Relaxed structures from a DFT study of the gas-phase reaction Ru(chd)(CO)2 + B(OH)(OSiH3)2 → RuH(OB(OSiH3)2)(chd)(CO)2; second reactant: a molecular model of boron's hydroxyl, surface modeled: silica, chd: 1,3-cyclohexadiene

They can include metastable forms and fragments. Learned potentials proposed many of the starting structures.

A free molecule (1 B, 8 C, 15 H, 5 O, 1 Ru and 2 Si atoms, singlet), relaxed in ωB97X-D3(BJ):
32
pbc="F F F"
Ru 0.468 1.344 0.657
C 2.62 1.515 0.819
H 3.061 2.507 0.71
C 2.072 1.089 2.089
H 2.094 1.756 2.953
C 1.377 -0.13 2.085
H 0.81 -0.379 2.987
C 1.809 -1.3 1.228
H 2.547 -1.884 1.806
H 0.941 -1.95 1.059
C 2.393 -0.848 -0.123
H 3.433 -1.197 -0.245
H 1.807 -1.28 -0.944
C 2.394 0.658 -0.269
H 2.644 1.044 -1.263
C -0.077 2.372 -0.885
O -0.337 2.991 -1.8
C -1.177 1.516 1.654
O -2.112 1.609 2.291
H 0.645 2.819 1.23
O -0.373 -0.377 -0.283
B -1.579 -0.425 -0.827
O -2.461 0.658 -0.858
Si -3.968 0.643 -1.532
H -4.853 -0.345 -0.865
H -3.91 0.355 -2.987
H -4.527 2.005 -1.331
O -2.05 -1.602 -1.422
Si -1.122 -2.963 -1.463
H -1.917 -4.006 -2.158
H 0.142 -2.748 -2.216
H -0.792 -3.448 -0.096

The reactants' complex (1 B, 8 C, 15 H, 5 O, 1 Ru and 2 Si atoms, singlet), relaxed in ωB97X-D3(BJ):
32
pbc="F F F"
Ru 0.569 0.812 -0.443
C -0.219 1.666 1.403
H -1.299 1.723 1.573
C 0.452 2.662 0.666
H -0.059 3.555 0.297
C 1.823 2.299 0.33
H 2.334 2.973 -0.368
C 2.724 1.75 1.431
H 3.615 1.303 0.962
H 3.089 2.58 2.061
C 1.972 0.704 2.274
H 1.922 1.019 3.332
H 2.507 -0.259 2.265
C 0.559 0.499 1.734
H -0.007 -0.305 2.222
C 1.919 -0.43 -0.894
O 2.855 -1.063 -1.098
C 0.535 1.631 -2.156
O 0.579 2.183 -3.161
O -0.36 -2.344 0.332
H 0.241 -1.649 0.65
B -1.311 -1.822 -0.483
O -1.358 -0.453 -0.728
Si -2.503 0.338 -1.663
H -2.474 1.758 -1.252
H -2.141 0.196 -3.091
H -3.84 -0.239 -1.399
O -2.248 -2.615 -1.073
Si -2.419 -4.265 -0.948
H -2.638 -4.646 0.468
H -3.606 -4.618 -1.76
H -1.214 -4.942 -1.481
